Relaxed structures from a DFT study of the Σ73 (661)[1-10] symmetric tilt grain boundary in fcc Cu

They can include metastable forms and reference structures, such as a clean host or a free molecule. Learned potentials proposed many of the starting structures, and made any amorphous part.

One form of the boundary (Cu170), relaxed in r2SCAN:
170
Lattice="2.5284 0 0 0 21.6024 0 0 0 36.0006" pbc="T T T"
Cu 1.264 3.543 0.322
Cu 0 12.601 0.313
Cu 1.264 0 0.638
Cu 0 9.001 0.964
Cu 1.264 18.059 0.954
Cu 1.264 14.54 1.314
Cu 0 5.456 1.416
Cu 0 1.902 1.747
Cu 1.264 10.956 1.855
Cu 0 19.957 2.059
Cu 0 16.439 2.395
Cu 1.264 7.4 2.481
Cu 1.264 3.815 2.845
Cu 0 12.937 2.779
Cu 1.264 0.248 3.166
Cu 0 9.338 3.502
Cu 1.264 18.33 3.492
Cu 1.264 14.817 3.842
Cu 0 5.752 3.924
Cu 1.264 11.338 4.24
Cu 0 2.142 4.265
Cu 0 20.225 4.6
Cu 0 16.697 4.93
Cu 1.264 7.728 5.006
Cu 1.264 4.039 5.342
Cu 0 13.173 5.313
Cu 1.264 0.512 5.709
Cu 1.264 18.586 6.014
Cu 0 10.78 6.243
Cu 0 5.977 6.396
Cu 1.264 15.034 6.35
Cu 0 2.354 6.817
Cu 0 8.52 7.045
Cu 0 20.524 7.142
Cu 1.264 12.651 7.436
Cu 0 16.889 7.46
Cu 1.264 4.212 7.819
Cu 1.264 0.83 8.354
Cu 1.264 6.846 8.35
Cu 1.264 10.352 8.378
Cu 0 14.558 8.449
Cu 1.264 18.785 8.454
Cu 0 2.69 9.638
Cu 0 5.196 9.638
Cu 0 8.588 9.638
Cu 0 12.258 9.638
Cu 1.264 16.479 9.638
Cu 0 20.65 9.638
Cu 0 14.558 10.828
Cu 1.264 18.785 10.822
Cu 1.264 0.83 10.923
Cu 1.264 6.846 10.926
Cu 1.264 10.352 10.899
Cu 1.264 4.212 11.458
Cu 1.264 12.651 11.841
Cu 0 16.889 11.817
Cu 0 20.524 12.135
Cu 0 8.52 12.232
Cu 0 2.354 12.46
Cu 0 5.977 12.881
Cu 1.264 15.034 12.926
Cu 0 10.78 13.034
Cu 1.264 18.586 13.263
Cu 1.264 0.512 13.568
Cu 1.264 4.039 13.935
Cu 0 13.173 13.963
Cu 1.264 7.728 14.271
Cu 0 16.697 14.347
Cu 0 20.225 14.677
Cu 0 2.142 15.012
Cu 1.264 11.338 15.037
Cu 0 5.752 15.353
Cu 1.264 14.817 15.434
Cu 0 9.338 15.775
Cu 1.264 18.33 15.784
Cu 1.264 0.248 16.111
Cu 1.264 3.815 16.432
Cu 0 12.937 16.497
Cu 1.264 7.4 16.796
Cu 0 16.439 16.881
Cu 0 19.957 17.218
Cu 1.264 10.956 17.422
Cu 0 1.902 17.529
Cu 0 5.456 17.861
Cu 1.264 14.54 17.963
Cu 0 9.001 18.313
Cu 1.264 18.059 18.323
Cu 1.264 0 18.639
Cu 1.264 3.543 18.954
Cu 0 12.601 18.964
Cu 1.264 7.063 19.314
Cu 0 16.146 19.416
Cu 0 19.701 19.748
Cu 1.264 10.647 19.855
Cu 0 1.646 20.059
Cu 0 5.163 20.396
Cu 1.264 14.202 20.481
Cu 0 8.665 20.78
Cu 1.264 17.787 20.845
Cu 1.264 21.354 21.166
Cu 1.264 3.273 21.493
Cu 0 12.264 21.502
Cu 1.264 6.786 21.843
Cu 0 15.85 21.924
Cu 1.264 10.265 22.24
Cu 0 19.46 22.266
Cu 0 1.377 22.6
Cu 0 4.905 22.93
Cu 1.264 13.875 23.006
Cu 0 8.429 23.314
Cu 1.264 17.563 23.342
Cu 1.264 21.091 23.709
Cu 1.264 3.016 24.014
Cu 0 10.823 24.243
Cu 1.264 6.569 24.351
Cu 0 15.626 24.396
Cu 0 19.248 24.817
Cu 0 13.082 25.045
Cu 0 1.079 25.142
Cu 1.264 8.952 25.436
Cu 0 4.714 25.46
Cu 1.264 17.391 25.819
Cu 0 7.044 26.449
Cu 1.264 11.251 26.378
Cu 1.264 14.757 26.351
Cu 1.264 20.772 26.354
Cu 1.264 2.817 26.455
Cu 0 0.953 27.639
Cu 1.264 5.123 27.639
Cu 0 9.344 27.639
Cu 0 13.014 27.639
Cu 0 16.407 27.639
Cu 0 18.913 27.639
Cu 1.264 2.817 28.823
Cu 0 7.044 28.828
Cu 1.264 11.251 28.899
Cu 1.264 14.757 28.927
Cu 1.264 20.772 28.923
Cu 1.264 17.391 29.458
Cu 0 4.714 29.817
Cu 1.264 8.952 29.841
Cu 0 1.079 30.135
Cu 0 13.082 30.232
Cu 0 19.248 30.46
Cu 1.264 6.569 30.927
Cu 0 15.626 30.881
Cu 0 10.823 31.034
Cu 1.264 3.016 31.263
Cu 1.264 21.091 31.568
Cu 1.264 17.563 31.935
Cu 0 8.429 31.964
Cu 0 4.905 32.347
Cu 1.264 13.875 32.271
Cu 0 1.377 32.678
Cu 1.264 10.265 33.037
Cu 0 19.46 33.012
Cu 1.264 6.786 33.435
Cu 0 15.85 33.353
Cu 1.264 3.273 33.785
Cu 0 12.264 33.775
Cu 1.264 21.354 34.111
Cu 1.264 17.787 34.432
Cu 0 8.665 34.498
Cu 1.264 14.202 34.796
Cu 0 5.163 34.882
Cu 0 1.646 35.218
Cu 1.264 10.647 35.422
Cu 0 19.701 35.53
Cu 0 16.146 35.861
Cu 1.264 7.063 35.963

One form of the boundary (Cu172), relaxed in r2SCAN:
172
Lattice="2.5284 0 0 0 21.6024 0 0 0 36.1952" pbc="T T T"
Cu 1.896 10.927 0.52
Cu 0.632 5.3 0.591
Cu 0.632 1.813 0.937
Cu 0.632 16.255 1.12
Cu 0.632 19.808 1.063
Cu 1.896 7.245 1.44
Cu 0.632 12.869 1.39
Cu 1.896 3.723 2.082
Cu 0.632 9.335 2.116
Cu 1.896 0.09 2.265
Cu 1.896 18.097 2.377
Cu 1.896 14.68 2.547
Cu 1.896 11.32 2.944
Cu 0.632 5.691 3.182
Cu 0.632 1.989 3.435
Cu 0.632 19.973 3.589
Cu 1.896 7.844 3.76
Cu 0.632 16.462 3.769
Cu 0.632 13.127 4.02
Cu 0.632 9.8 4.492
Cu 1.896 3.889 4.583
Cu 1.896 0.259 4.774
Cu 1.896 18.298 4.953
Cu 1.896 14.862 5.212
Cu 1.896 6.207 5.457
Cu 1.896 11.557 5.506
Cu 0.632 2.132 5.956
Cu 0.632 20.167 6.126
Cu 1.896 8.67 6.251
Cu 0.632 16.642 6.361
Cu 0.632 4.497 6.748
Cu 0.632 13.24 6.66
Cu 1.896 0.416 7.325
Cu 0.632 10.611 7.425
Cu 0.632 6.943 7.526
Cu 1.896 18.494 7.491
Cu 1.896 14.956 7.832
Cu 1.896 2.799 8.093
Cu 1.896 8.805 8.735
Cu 1.896 12.51 8.689
Cu 0.632 20.32 8.687
Cu 1.896 5.228 8.827
Cu 0.632 16.782 8.841
Cu 0.632 1.103 9.456
Cu 0.632 10.652 9.913
Cu 0.632 14.436 9.988
Cu 1.896 18.587 10.019
Cu 0.632 7.036 10.056
Cu 0.632 3.563 10.171
Cu 1.896 20.968 10.794
Cu 1.896 12.508 11.158
Cu 0.632 16.748 11.226
Cu 1.896 8.818 11.252
Cu 1.896 5.36 11.423
Cu 1.896 1.909 11.503
Cu 0.632 19.141 12.106
Cu 1.896 14.856 12.184
Cu 0.632 10.617 12.366
Cu 0.632 7.128 12.662
Cu 0.632 0.207 12.76
Cu 0.632 3.715 12.795
Cu 0.632 13.02 13.278
Cu 1.896 17.24 13.313
Cu 1.896 8.861 13.903
Cu 1.896 20.118 13.976
Cu 1.896 1.963 14.065
Cu 1.896 5.515 14.094
Cu 1.896 11.178 14.358
Cu 0.632 15.311 14.358
Cu 0.632 18.385 15.09
Cu 0.632 0.201 15.32
Cu 0.632 3.718 15.359
Cu 0.632 7.32 15.422
Cu 1.896 13.406 15.439
Cu 1.896 16.586 16.093
Cu 0.632 11.349 16.362
Cu 1.896 20 16.517
Cu 1.896 1.911 16.623
Cu 1.896 5.471 16.658
Cu 1.896 9.156 16.782
Cu 0.632 14.78 17.093
Cu 0.632 18.148 17.624
Cu 0.632 0.075 17.857
Cu 0.632 3.637 17.915
Cu 1.896 12.816 17.904
Cu 0.632 7.217 17.966
Cu 0.632 10.676 18.617
Cu 1.896 16.302 18.689
Cu 1.896 19.79 19.035
Cu 1.896 1.794 19.161
Cu 1.896 5.348 19.217
Cu 1.896 8.733 19.487
Cu 0.632 14.357 19.538
Cu 1.896 12.268 20.214
Cu 0.632 17.879 20.18
Cu 0.632 21.513 20.363
Cu 0.632 3.505 20.475
Cu 0.632 6.923 20.645
Cu 0.632 10.282 21.042
Cu 1.896 15.911 21.279
Cu 1.896 19.613 21.533
Cu 1.896 1.63 21.686
Cu 1.896 5.14 21.866
Cu 0.632 13.758 21.857
Cu 1.896 8.475 22.118
Cu 1.896 11.802 22.59
Cu 0.632 17.713 22.681
Cu 0.632 21.343 22.872
Cu 0.632 3.305 23.051
Cu 0.632 6.741 23.31
Cu 0.632 10.046 23.604
Cu 0.632 15.395 23.554
Cu 1.896 19.47 24.054
Cu 1.896 1.435 24.223
Cu 0.632 12.932 24.349
Cu 1.896 4.96 24.458
Cu 1.896 8.363 24.758
Cu 1.896 17.105 24.846
Cu 0.632 21.186 25.423
Cu 1.896 10.991 25.523
Cu 0.632 3.108 25.589
Cu 1.896 14.66 25.623
Cu 0.632 6.647 25.93
Cu 0.632 18.803 26.19
Cu 1.896 1.283 26.784
Cu 0.632 9.092 26.787
Cu 0.632 12.798 26.833
Cu 1.896 4.82 26.938
Cu 0.632 16.374 26.925
Cu 1.896 20.499 27.553
Cu 1.896 10.951 28.011
Cu 0.632 3.015 28.117
Cu 1.896 7.166 28.085
Cu 1.896 14.567 28.153
Cu 1.896 18.039 28.269
Cu 0.632 0.635 28.892
Cu 1.896 4.854 29.323
Cu 0.632 9.094 29.256
Cu 0.632 12.784 29.35
Cu 0.632 16.243 29.521
Cu 0.632 19.694 29.601
Cu 1.896 2.462 30.203
Cu 0.632 6.747 30.282
Cu 1.896 10.985 30.464
Cu 1.896 14.474 30.759
Cu 1.896 17.888 30.893
Cu 1.896 21.396 30.858
Cu 0.632 4.363 31.411
Cu 1.896 8.583 31.376
Cu 0.632 12.742 32
Cu 0.632 1.484 32.074
Cu 0.632 16.088 32.192
Cu 0.632 19.64 32.163
Cu 1.896 6.291 32.456
Cu 0.632 10.425 32.456
Cu 1.896 3.218 33.187
Cu 1.896 21.401 33.418
Cu 0.632 8.197 33.537
Cu 1.896 14.282 33.519
Cu 1.896 17.885 33.456
Cu 0.632 5.016 34.191
Cu 1.896 10.254 34.46
Cu 0.632 1.602 34.614
Cu 0.632 19.691 34.721
Cu 0.632 16.131 34.755
Cu 0.632 12.446 34.88
Cu 1.896 6.823 35.19
Cu 1.896 3.454 35.721
Cu 0.632 8.786 36.002
Cu 1.896 17.966 36.013
Cu 1.896 21.528 35.955
Cu 1.896 14.385 36.063

One form of the boundary (Cu168), relaxed in r2SCAN:
168
Lattice="2.5284 0 0 0 21.6024 0 0 0 35.5259" pbc="T T T"
Cu 1.264 7.195 0.079
Cu 1.264 3.674 0.295
Cu 1.264 0.151 0.538
Cu 0 12.676 0.671
Cu 1.264 18.229 0.88
Cu 0 9.131 1.185
Cu 0 5.549 1.468
Cu 1.264 14.628 1.463
Cu 0 2.032 1.676
Cu 0 20.128 1.954
Cu 1.264 11.089 2.245
Cu 0 16.622 2.339
Cu 1.264 7.463 2.596
Cu 1.264 3.886 2.847
Cu 1.264 0.406 3.07
Cu 0 13.022 3.286
Cu 1.264 18.5 3.373
Cu 0 9.419 3.694
Cu 1.264 15.073 3.829
Cu 0 5.751 3.996
Cu 0 2.239 4.236
Cu 0 20.393 4.467
Cu 1.264 11.396 4.816
Cu 0 16.862 4.857
Cu 1.264 7.655 5.082
Cu 1.264 4.054 5.407
Cu 1.264 0.621 5.638
Cu 1.264 13.817 5.816
Cu 1.264 18.725 5.819
Cu 0 9.59 6.174
Cu 0 5.889 6.52
Cu 0 2.403 6.84
Cu 1.264 16.399 6.933
Cu 0 12.017 6.978
Cu 0 20.571 6.988
Cu 1.264 7.792 7.548
Cu 0 14.476 7.927
Cu 1.264 4.172 8.016
Cu 1.264 0.773 8.249
Cu 1.264 10.249 8.247
Cu 1.264 18.747 8.164
Cu 0 6.012 9.025
Cu 1.264 12.651 9.095
Cu 0 16.843 9.082
Cu 0 2.585 9.539
Cu 0 20.526 9.457
Cu 0 8.502 9.554
Cu 1.264 14.993 10.11
Cu 0 10.871 10.335
Cu 1.264 18.587 10.56
Cu 1.264 0.695 10.758
Cu 1.264 4.372 10.881
Cu 1.264 6.847 10.941
Cu 0 13.203 11.254
Cu 1.264 9.099 11.612
Cu 0 16.68 11.589
Cu 0 20.341 11.905
Cu 0 2.431 12.099
Cu 1.264 11.438 12.451
Cu 0 5.845 12.73
Cu 1.264 14.84 12.696
Cu 1.264 18.391 13.008
Cu 1.264 0.451 13.25
Cu 0 9.63 13.594
Cu 1.264 3.956 13.658
Cu 0 13.043 13.869
Cu 0 16.497 14.118
Cu 1.264 7.584 14.175
Cu 0 20.087 14.379
Cu 0 2.056 14.692
Cu 1.264 11.209 15.013
Cu 0 5.649 15.191
Cu 1.264 14.656 15.28
Cu 1.264 18.163 15.513
Cu 1.264 0.128 15.776
Cu 0 9.224 15.953
Cu 1.264 3.694 16.165
Cu 0 12.798 16.432
Cu 0 16.286 16.678
Cu 1.264 7.274 16.754
Cu 0 19.815 16.9
Cu 0 1.754 17.201
Cu 1.264 10.86 17.477
Cu 0 5.328 17.668
Cu 1.264 14.408 17.842
Cu 1.264 17.929 18.058
Cu 1.264 21.451 18.3
Cu 0 8.927 18.434
Cu 1.264 3.374 18.643
Cu 0 12.472 18.948
Cu 1.264 6.974 19.226
Cu 0 16.053 19.231
Cu 0 19.57 19.439
Cu 0 1.474 19.717
Cu 1.264 10.513 20.008
Cu 0 4.981 20.102
Cu 1.264 14.139 20.359
Cu 1.264 17.716 20.61
Cu 1.264 21.196 20.833
Cu 0 8.58 21.049
Cu 1.264 3.102 21.136
Cu 0 12.183 21.457
Cu 1.264 6.53 21.592
Cu 0 15.851 21.759
Cu 0 19.363 21.999
Cu 0 1.21 22.23
Cu 0 4.74 22.62
Cu 1.264 10.207 22.579
Cu 1.264 13.948 22.845
Cu 1.264 17.549 23.17
Cu 1.264 20.981 23.401
Cu 1.264 2.877 23.582
Cu 1.264 7.786 23.579
Cu 0 12.013 23.937
Cu 0 15.713 24.283
Cu 0 19.199 24.603
Cu 1.264 5.203 24.696
Cu 0 9.586 24.741
Cu 0 1.031 24.751
Cu 1.264 13.81 25.311
Cu 0 7.126 25.69
Cu 1.264 17.431 25.779
Cu 1.264 2.855 25.927
Cu 1.264 11.354 26.01
Cu 1.264 20.829 26.012
Cu 0 4.759 26.844
Cu 0 15.59 26.787
Cu 1.264 8.952 26.858
Cu 0 1.076 27.22
Cu 0 13.101 27.317
Cu 0 19.018 27.302
Cu 1.264 6.609 27.873
Cu 0 10.732 28.098
Cu 1.264 3.015 28.323
Cu 1.264 20.907 28.521
Cu 1.264 17.231 28.644
Cu 1.264 14.755 28.704
Cu 0 8.4 29.017
Cu 0 4.923 29.351
Cu 1.264 12.504 29.375
Cu 0 1.262 29.667
Cu 0 19.171 29.862
Cu 1.264 10.164 30.214
Cu 1.264 6.762 30.459
Cu 0 15.758 30.493
Cu 1.264 3.211 30.771
Cu 1.264 21.151 31.013
Cu 0 11.972 31.357
Cu 1.264 17.646 31.421
Cu 0 8.559 31.632
Cu 0 5.105 31.88
Cu 1.264 14.019 31.938
Cu 0 1.516 32.142
Cu 0 19.546 32.455
Cu 1.264 10.394 32.776
Cu 1.264 6.947 33.043
Cu 0 15.954 32.954
Cu 1.264 3.44 33.276
Cu 1.264 21.475 33.539
Cu 0 12.379 33.716
Cu 1.264 17.908 33.928
Cu 0 8.804 34.195
Cu 0 5.317 34.44
Cu 1.264 14.329 34.517
Cu 0 1.787 34.663
Cu 0 19.848 34.964
Cu 1.264 10.743 35.24
Cu 0 16.275 35.431

The cleaved cell (Cu170), relaxed in r2SCAN:
170
Lattice="2.5284 0 0 0 21.6024 0 0 0 49.0006" pbc="T T F"
Cu 2.461 6.696 6.371
Cu 2.461 10.267 6.773
Cu 1.197 1.195 7.002
Cu 2.461 13.826 7.216
Cu 1.197 4.774 7.296
Cu 1.197 8.356 7.682
Cu 2.461 20.886 7.951
Cu 1.197 11.911 8.108
Cu 2.461 2.875 8.291
Cu 1.197 15.485 8.553
Cu 2.461 6.412 8.777
Cu 1.197 18.973 8.944
Cu 2.461 9.983 9.198
Cu 1.197 0.927 9.405
Cu 2.461 13.549 9.624
Cu 1.197 4.463 9.794
Cu 2.461 17.087 9.96
Cu 1.197 8.05 10.213
Cu 2.461 20.575 10.426
Cu 1.197 11.627 10.645
Cu 2.461 2.543 10.837
Cu 1.197 15.192 11.069
Cu 2.461 6.108 11.246
Cu 1.197 18.664 11.471
Cu 2.461 9.693 11.675
Cu 1.197 0.603 11.881
Cu 2.461 13.268 12.11
Cu 1.197 4.172 12.287
Cu 2.461 16.781 12.536
Cu 1.197 7.754 12.698
Cu 2.461 20.286 12.933
Cu 1.197 11.338 13.138
Cu 2.461 2.235 13.328
Cu 1.197 14.877 13.594
Cu 2.461 5.81 13.73
Cu 1.197 18.386 14.01
Cu 2.461 9.4 14.16
Cu 1.197 0.312 14.391
Cu 2.461 12.965 14.627
Cu 1.197 3.869 14.774
Cu 2.461 16.484 15.066
Cu 1.197 7.449 15.174
Cu 2.461 20.002 15.464
Cu 1.197 11.042 15.634
Cu 2.461 1.942 15.836
Cu 1.197 14.581 16.116
Cu 2.461 5.502 16.216
Cu 1.197 18.091 16.536
Cu 2.461 9.093 16.63
Cu 1.197 0.026 16.909
Cu 2.461 12.673 17.137
Cu 1.197 3.576 17.273
Cu 1.197 7.139 17.646
Cu 2.461 16.176 17.607
Cu 2.461 19.716 17.992
Cu 1.197 10.742 18.099
Cu 2.461 1.664 18.345
Cu 2.461 5.214 18.706
Cu 1.197 14.256 18.67
Cu 2.461 8.765 19.079
Cu 1.197 17.8 19.067
Cu 1.197 21.363 19.429
Cu 2.461 12.342 19.692
Cu 1.197 3.304 19.777
Cu 1.197 6.859 20.132
Cu 2.461 15.869 20.14
Cu 1.197 10.38 20.506
Cu 2.461 19.471 20.511
Cu 2.461 1.396 20.865
Cu 2.461 4.955 21.205
Cu 1.197 13.892 21.229
Cu 2.461 8.519 21.579
Cu 1.197 17.578 21.574
Cu 1.197 21.108 21.965
Cu 1.197 3.049 22.273
Cu 2.461 10.882 22.522
Cu 1.197 6.637 22.607
Cu 2.461 15.64 22.617
Cu 2.461 19.268 23.066
Cu 2.461 13.143 23.306
Cu 2.461 1.108 23.397
Cu 2.461 4.764 23.711
Cu 1.197 9.006 23.701
Cu 1.197 17.406 24.049
Cu 1.197 11.306 24.644
Cu 1.197 14.823 24.603
Cu 1.197 20.8 24.604
Cu 1.197 2.858 24.703
Cu 2.461 7.09 24.703
Cu 2.461 0.988 25.888
Cu 1.197 5.165 25.89
Cu 2.461 9.39 25.891
Cu 2.461 13.078 25.895
Cu 2.461 16.47 25.893
Cu 2.461 18.951 25.895
Cu 1.197 2.862 27.069
Cu 2.461 7.094 27.073
Cu 1.197 11.307 27.146
Cu 1.197 14.824 27.182
Cu 1.197 20.804 27.177
Cu 1.197 17.408 27.736
Cu 2.461 4.768 28.067
Cu 1.197 9.007 28.08
Cu 2.461 1.112 28.377
Cu 2.461 13.144 28.481
Cu 2.461 19.272 28.717
Cu 1.197 6.641 29.17
Cu 2.461 15.64 29.169
Cu 2.461 10.884 29.267
Cu 1.197 3.056 29.503
Cu 1.197 21.116 29.818
Cu 2.461 8.522 30.205
Cu 1.197 17.582 30.209
Cu 2.461 4.964 30.575
Cu 1.197 13.891 30.558
Cu 2.461 1.407 30.914
Cu 1.197 10.38 31.279
Cu 2.461 19.477 31.27
Cu 2.461 15.871 31.644
Cu 1.197 6.864 31.652
Cu 1.197 3.317 32
Cu 2.461 12.343 32.097
Cu 1.197 21.375 32.351
Cu 2.461 8.766 32.712
Cu 1.197 17.806 32.714
Cu 2.461 5.224 33.082
Cu 1.197 14.257 33.115
Cu 2.461 1.68 33.428
Cu 1.197 10.738 33.684
Cu 2.461 19.726 33.784
Cu 1.197 7.14 34.139
Cu 2.461 16.177 34.169
Cu 1.197 3.59 34.508
Cu 2.461 12.668 34.642
Cu 1.197 0.041 34.865
Cu 2.461 9.091 35.161
Cu 1.197 18.094 35.241
Cu 2.461 5.51 35.582
Cu 1.197 14.577 35.659
Cu 2.461 1.959 35.937
Cu 1.197 11.036 36.151
Cu 2.461 20.014 36.305
Cu 1.197 7.451 36.618
Cu 2.461 16.48 36.71
Cu 1.197 3.874 37.016
Cu 2.461 12.958 37.152
Cu 1.197 0.333 37.373
Cu 2.461 9.398 37.637
Cu 1.197 18.396 37.762
Cu 2.461 5.813 38.07
Cu 1.197 14.855 38.179
Cu 2.461 2.23 38.449
Cu 1.197 11.335 38.629
Cu 2.461 20.336 38.812
Cu 1.197 7.76 39.085
Cu 2.461 16.762 39.218
Cu 1.197 4.17 39.491
Cu 2.461 13.276 39.699
Cu 1.197 0.637 39.936
Cu 2.461 9.716 40.169
Cu 1.197 18.701 40.237
Cu 2.461 6.129 40.597
Cu 1.197 15.152 40.708
Cu 2.461 2.519 40.958
Cu 1.197 11.647 41.05
Cu 2.461 20.631 41.322
Cu 1.197 8.056 41.497
Cu 2.461 17.045 41.696
Cu 1.197 4.446 41.887
Cu 1.197 18.952 42.629

The cleaved cell (Cu170), relaxed in r2SCAN:
170
Lattice="2.5284 0 0 0 21.6024 0 0 0 49.0006" pbc="T T F"
Cu 1.279 18.986 6.412
Cu 0.014 10.016 6.61
Cu 1.279 0.928 6.782
Cu 0.014 13.591 7.018
Cu 1.279 4.496 7.175
Cu 0.014 17.076 7.343
Cu 1.279 8.084 7.515
Cu 0.014 20.636 7.723
Cu 1.279 11.678 7.927
Cu 0.014 2.583 8.096
Cu 1.279 15.212 8.365
Cu 0.014 6.167 8.485
Cu 1.279 18.706 8.829
Cu 0.014 9.725 9.007
Cu 1.279 0.651 9.216
Cu 0.014 13.282 9.455
Cu 1.279 4.21 9.595
Cu 0.014 16.788 9.873
Cu 1.279 7.764 10.003
Cu 0.014 20.332 10.266
Cu 1.279 11.356 10.464
Cu 0.014 2.28 10.638
Cu 1.279 14.894 10.92
Cu 0.014 5.84 11.026
Cu 1.279 18.415 11.327
Cu 0.014 9.413 11.47
Cu 1.279 0.358 11.711
Cu 0.014 12.985 11.952
Cu 1.279 3.909 12.081
Cu 0.014 16.509 12.393
Cu 1.279 7.472 12.485
Cu 0.014 20.039 12.777
Cu 1.279 11.059 12.95
Cu 0.014 1.985 13.147
Cu 1.279 14.602 13.441
Cu 0.014 5.536 13.522
Cu 0.014 9.114 13.947
Cu 1.279 18.123 13.856
Cu 1.279 0.066 14.227
Cu 0.014 12.693 14.464
Cu 1.279 3.615 14.585
Cu 0.014 16.206 14.925
Cu 1.279 7.166 14.963
Cu 0.014 19.754 15.302
Cu 1.279 10.762 15.419
Cu 0.014 1.704 15.657
Cu 0.014 5.246 16.018
Cu 1.279 14.284 15.983
Cu 0.014 8.79 16.396
Cu 1.279 17.837 16.38
Cu 1.279 21.402 16.739
Cu 0.014 12.367 17.011
Cu 1.279 3.338 17.094
Cu 0.014 15.903 17.45
Cu 1.279 6.885 17.452
Cu 1.279 10.404 17.828
Cu 0.014 19.508 17.819
Cu 0.014 1.432 18.177
Cu 0.014 4.984 18.523
Cu 1.279 13.929 18.536
Cu 0.014 8.538 18.902
Cu 1.279 17.611 18.88
Cu 1.279 21.142 19.276
Cu 1.279 3.08 19.593
Cu 0.014 10.882 19.849
Cu 1.279 6.659 19.939
Cu 0.014 15.67 19.928
Cu 0.014 19.3 20.371
Cu 0.014 13.148 20.599
Cu 0.014 1.137 20.712
Cu 0.014 4.788 21.038
Cu 1.279 9.014 21.034
Cu 1.279 17.438 21.349
Cu 1.279 14.825 21.897
Cu 1.279 20.827 21.918
Cu 1.279 2.885 22.024
Cu 0.014 7.109 22.04
Cu 1.279 11.309 21.967
Cu 0.014 1.018 23.198
Cu 1.279 5.191 23.216
Cu 0.014 9.402 23.233
Cu 0.014 13.079 23.192
Cu 0.014 16.48 23.174
Cu 0.014 18.969 23.197
Cu 1.279 2.892 24.389
Cu 0.014 7.121 24.417
Cu 1.279 11.312 24.482
Cu 1.279 14.834 24.465
Cu 1.279 20.833 24.479
Cu 1.279 17.409 25.021
Cu 0.014 4.792 25.394
Cu 1.279 9.035 25.442
Cu 0.014 1.146 25.685
Cu 0.014 13.151 25.761
Cu 0.014 19.281 25.994
Cu 1.279 6.648 26.511
Cu 0.014 15.629 26.453
Cu 0.014 10.923 26.644
Cu 1.279 3.087 26.824
Cu 1.279 21.136 27.1
Cu 1.279 17.577 27.477
Cu 0.014 8.506 27.554
Cu 1.279 13.845 27.842
Cu 0.014 4.98 27.917
Cu 0.014 1.433 28.212
Cu 0.014 19.485 28.53
Cu 1.279 10.321 28.641
Cu 0.014 15.846 28.907
Cu 1.279 6.859 29.015
Cu 1.279 3.337 29.333
Cu 0.014 12.289 29.403
Cu 1.279 21.391 29.623
Cu 1.279 17.797 29.954
Cu 0.014 8.726 30.097
Cu 0.014 5.232 30.445
Cu 1.279 14.219 30.376
Cu 0.014 1.695 30.733
Cu 1.279 10.688 31.047
Cu 0.014 19.723 31.024
Cu 0.014 16.161 31.405
Cu 1.279 7.124 31.551
Cu 1.279 3.6 31.858
Cu 0.014 12.637 31.937
Cu 1.279 0.034 32.124
Cu 1.279 18.083 32.457
Cu 0.014 9.056 32.571
Cu 1.279 14.569 32.895
Cu 0.014 5.505 32.982
Cu 0.014 1.939 33.237
Cu 1.279 11.018 33.501
Cu 0.014 19.987 33.527
Cu 0.014 16.475 33.915
Cu 1.279 7.435 34.075
Cu 1.279 3.847 34.373
Cu 0.014 12.989 34.413
Cu 1.279 0.269 34.632
Cu 1.279 18.367 34.963
Cu 0.014 9.4 35.068
Cu 1.279 14.902 35.406
Cu 0.014 5.775 35.511
Cu 0.014 2.136 35.737
Cu 1.279 11.443 35.952
Cu 0.014 20.24 36.049
Cu 0.014 16.787 36.443
Cu 1.279 7.747 36.614
Cu 1.279 3.998 36.858
Cu 0.014 13.371 36.933
Cu 1.279 0.478 37.157
Cu 0.014 9.97 37.492
Cu 1.279 18.656 37.488
Cu 1.279 15.257 37.948
Cu 0.014 5.793 38.006
Cu 0.014 2.336 38.246
Cu 1.279 11.93 38.517
Cu 0.014 20.46 38.612
Cu 0.014 8.017 38.806
Cu 0.014 17.158 38.988
Cu 1.279 4.111 39.455
Cu 0.014 13.838 39.562
Cu 1.279 0.735 39.688
Cu 1.279 9.85 39.827
Cu 1.279 6.436 40.184
Cu 1.279 18.895 40.157
Cu 1.279 15.735 40.472
Cu 0.014 11.725 40.695
Cu 0.014 2.46 40.845
Cu 0.014 20.799 41.081
Cu 0.014 8.347 41.328
Cu 0.014 4.77 41.571
Cu 1.279 6.643 42.589
